Relaxed structures: P-3m1 Ba3MgNb2O9(0001) on C2/c BiO2(100)

2 cells of Ba3MgNb2O9(0001) on 2 of BiO2(100), with [2-1-10] along [001]; the film is strained by +3.5% and −3.5% in the plane and +0.2% along its normal. The learned potential PET-MAD placed the film on the substrate, for up to three pairs of terminations. DFT then relaxed up to 6 Å on each side of the interface, with the rest of the substrate held and the rest of the film rigid, and the same atoms of each slab alone.

The interface (18 Ba, 32 Bi, 6 Mg, 12 Nb and 118 O atoms), relaxed in r2SCAN+rVV10:
186
Lattice="0 5.5623 0 -10.3305 0 0 0 0 57.6" pbc="T T F"
Bi -6.634 1.939 6.827
Bi -1.469 1.939 6.827
O -5.696 3.796 7.296
O -0.531 3.796 7.296
O -9.929 1.126 7.358
O -4.764 1.126 7.358
O -7.973 3.048 8.322
O -2.808 3.048 8.322
O -7.32 0.514 8.44
O -2.155 0.514 8.44
Bi -9.096 1.476 9.202
Bi -3.931 1.476 9.202
Bi -6.4 4.289 9.151
Bi -1.234 4.289 9.151
O -9.949 5.327 10.042
O -4.784 5.327 10.042
O -5.487 2.612 10.087
O -0.322 2.612 10.087
O -8.207 1.957 11.015
O -3.041 1.957 11.015
O -7.3 4.745 10.96
O -2.135 4.745 10.96
Bi -6.528 1.066 12.095
Bi -1.363 1.066 12.095
Bi -8.968 3.847 12.095
Bi -3.802 3.847 12.095
O -8.186 0.163 13.191
O -3.021 0.163 13.191
O -7.31 2.945 13.191
O -2.144 2.945 13.191
O -9.996 2.335 14.165
O -4.831 2.335 14.165
O -5.499 5.116 14.165
O -0.334 5.116 14.165
Bi -9.039 0.657 15.024
Bi -3.874 0.657 15.024
Bi -6.457 3.438 15.024
Bi -1.291 3.438 15.024
O -7.414 1.76 15.884
O -2.249 1.76 15.884
O -8.082 4.541 15.884
O -2.917 4.541 15.884
O -9.892 1.15 16.858
O -4.727 1.15 16.858
O -5.604 3.931 16.858
O -0.438 3.931 16.858
Bi -6.385 0.247 17.954
Bi -1.22 0.247 17.954
Bi -9.111 3.028 17.954
Bi -3.946 3.028 17.954
O -5.604 2.126 19.049
O -0.438 2.126 19.049
O -9.892 4.907 19.049
O -4.727 4.907 19.049
O -8.082 1.516 20.023
O -2.917 1.516 20.023
O -7.414 4.297 20.023
O -2.249 4.297 20.023
Bi -6.457 2.619 20.883
Bi -1.291 2.619 20.883
Bi -9.039 5.4 20.883
Bi -3.874 5.4 20.883
O -5.499 0.941 21.742
O -0.334 0.941 21.742
O -9.996 3.722 21.742
O -4.831 3.722 21.742
O -8.186 0.331 22.716
O -3.021 0.331 22.716
O -7.31 3.112 22.716
O -2.144 3.112 22.716
Bi -8.968 2.209 23.812
Bi -3.802 2.209 23.812
Bi -6.528 4.991 23.812
Bi -1.363 4.991 23.812
O -7.298 1.313 24.942
O -2.128 1.32 24.871
O -8.209 4.106 24.916
O -3.075 4.109 24.856
O -9.999 0.676 25.87
O -5.563 3.465 25.932
O -0.356 3.476 25.86
O -4.854 0.705 25.95
Bi -1.261 1.794 26.691
Bi -3.918 4.536 26.686
Bi -6.466 1.793 26.83
Bi -9.071 4.547 26.759
O -2.991 2.808 27.438
O -2.296 0.104 27.465
O -8.205 2.791 27.528
O -7.511 0.158 27.646
O -0.608 2.131 28.633
O -9.987 4.97 28.557
O -4.662 4.973 28.556
O -5.574 2.158 28.776
Bi -3.593 1.238 29.153
Bi -9.121 1.257 29.269
Mg -5.119 3.924 30.112
Ba -1.201 4.012 30.577
O -1.648 1.165 31.239
O -4.037 2.642 31.16
O -6.742 4.011 31.223
O -4.168 5.5 31.161
O -9.297 2.704 31.26
O -9.172 5.483 31.28
Ba -6.539 1.23 31.354
Nb -8.382 4.041 32.216
Nb -3.137 1.243 32.318
Ba -10.114 1.262 33.462
O -5.025 1.272 33.526
O -7.576 2.639 33.52
O -2.426 2.622 33.54
O -10.191 4.06 33.526
Ba -4.927 4.035 33.58
O -7.545 5.407 33.552
O -2.472 5.423 33.553
Nb -6.704 1.254 34.814
Nb -1.494 4.039 34.791
O -5.875 2.633 35.845
O -0.701 2.666 35.843
O -5.867 5.447 35.843
O -0.71 5.414 35.845
O -8.332 1.259 35.85
Ba -3.291 1.257 35.893
Ba -8.456 4.038 35.893
O -3.167 4.04 35.85
Mg -10.151 1.258 37.077
Mg -4.986 4.039 37.077
Ba -6.684 1.258 38.259
O -1.637 1.256 38.307
O -4.103 2.631 38.308
O -9.267 2.666 38.309
O -6.802 4.037 38.307
Ba -1.518 4.039 38.259
O -9.268 5.412 38.308
O -4.102 5.447 38.309
Nb -3.267 1.257 39.35
Nb -8.432 4.038 39.35
Ba -10.153 1.258 40.62
O -4.985 1.257 40.618
O -7.57 2.647 40.62
O -2.406 2.649 40.624
O -10.151 4.038 40.618
Ba -4.988 4.039 40.62
O -7.571 5.43 40.624
O -2.404 5.428 40.62
Nb -6.708 1.257 41.891
Nb -1.543 4.038 41.891
O -8.332 1.259 42.938
O -5.875 2.633 42.933
O -0.701 2.666 42.93
O -3.167 4.04 42.938
O -5.867 5.447 42.93
O -0.71 5.414 42.933
Ba -3.291 1.257 42.981
Ba -8.456 4.038 42.981
Mg -10.151 1.258 44.164
Mg -4.986 4.039 44.164
Ba -6.684 1.258 45.347
Ba -1.518 4.039 45.347
O -1.637 1.256 45.394
O -4.103 2.631 45.396
O -9.267 2.666 45.397
O -6.802 4.037 45.394
O -9.268 5.412 45.396
O -4.102 5.447 45.397
Nb -3.287 1.259 46.444
Nb -8.432 4.04 46.457
Ba -10.195 1.259 47.547
O -4.964 1.259 47.71
O -7.63 2.643 47.717
O -2.387 2.628 47.742
O -10.111 4.041 47.732
O -7.629 5.434 47.719
O -2.391 5.439 47.735
Ba -4.983 4.04 47.759
Nb -6.692 1.259 49.037
Nb -1.617 4.043 49.042
O -5.898 2.645 49.92
Ba -8.295 4.039 49.945
O -5.885 5.437 49.914
O -3.183 4.031 49.974
Ba -3.5 1.26 50.069
O -0.715 2.71 50.114
O -0.75 5.398 50.112
O -8.338 1.248 50.17
Mg -10.111 1.262 50.717

The strained slab of P-3m1 Ba3MgNb2O9(0001) alone (18 Ba, 6 Mg, 12 Nb and 54 O atoms), relaxed in r2SCAN+rVV10:
90
Lattice="0 5.5623 0 -10.3305 0 0 0 0 33.6" pbc="T T F"
Mg -4.983 4.127 6.717
O -4.301 0.211 7.165
O -6.755 3.984 7.285
Ba -1.295 4.025 7.341
O -1.651 1.173 7.425
O -3.832 2.889 7.425
Ba -6.874 1.261 7.452
O -9.279 2.684 7.48
O -9.184 5.451 7.479
Nb -3.215 1.291 8.356
Nb -8.434 4.041 8.373
O -2.493 5.38 9.62
Ba -10.156 1.266 9.65
O -5.034 1.307 9.661
O -2.366 2.616 9.716
O -7.55 2.656 9.703
O -10.182 4.073 9.692
O -7.502 5.425 9.7
Ba -4.963 4.054 9.86
Nb -6.719 1.271 10.954
Nb -1.536 4.042 10.959
O -8.344 1.273 12.014
O -5.886 2.647 12.009
O -0.713 2.68 12.007
O -3.178 4.054 12.014
O -0.721 5.428 12.009
O -5.878 5.461 12.007
Ba -3.302 1.271 12.057
Ba -8.468 4.052 12.057
Mg -10.163 1.272 13.241
Mg -4.998 4.053 13.241
Ba -6.695 1.272 14.423
Ba -1.53 4.053 14.423
O -1.648 1.27 14.471
O -4.114 2.646 14.472
O -9.279 2.68 14.473
O -6.814 4.052 14.471
O -9.28 5.427 14.472
O -4.114 5.461 14.473
Nb -3.278 1.271 15.514
Nb -8.444 4.052 15.514
Ba -10.165 1.272 16.784
O -4.997 1.271 16.782
O -7.581 2.661 16.784
O -2.417 2.663 16.788
O -10.162 4.053 16.782
Ba -4.999 4.053 16.784
O -7.583 5.444 16.788
O -2.416 5.442 16.784
Nb -6.72 1.271 18.055
Nb -1.554 4.052 18.055
O -8.344 1.273 19.102
Ba -3.302 1.271 19.145
O -5.886 2.647 19.097
O -0.713 2.68 19.095
Ba -8.468 4.052 19.145
O -3.178 4.054 19.102
O -0.721 5.428 19.097
O -5.878 5.461 19.095
Mg -10.163 1.272 20.328
Mg -4.998 4.053 20.328
Ba -6.695 1.272 21.511
Ba -1.53 4.053 21.511
O -1.648 1.27 21.558
O -4.114 2.646 21.56
O -9.279 2.68 21.561
O -6.814 4.052 21.558
O -9.28 5.427 21.56
O -4.114 5.461 21.561
Nb -3.299 1.273 22.608
Nb -8.444 4.054 22.621
Ba -10.207 1.274 23.712
O -4.976 1.273 23.874
O -2.398 2.642 23.907
O -7.641 2.657 23.881
O -10.123 4.056 23.897
Ba -4.994 4.054 23.923
O -7.641 5.448 23.883
O -2.403 5.454 23.899
Nb -6.703 1.273 25.201
Nb -1.628 4.057 25.206
O -5.91 2.659 26.085
O -3.195 4.045 26.139
Ba -8.307 4.053 26.109
O -5.897 5.452 26.078
Ba -3.511 1.274 26.233
O -8.35 1.262 26.334
O -0.727 2.724 26.278
O -0.761 5.412 26.276
Mg -10.122 1.276 26.881
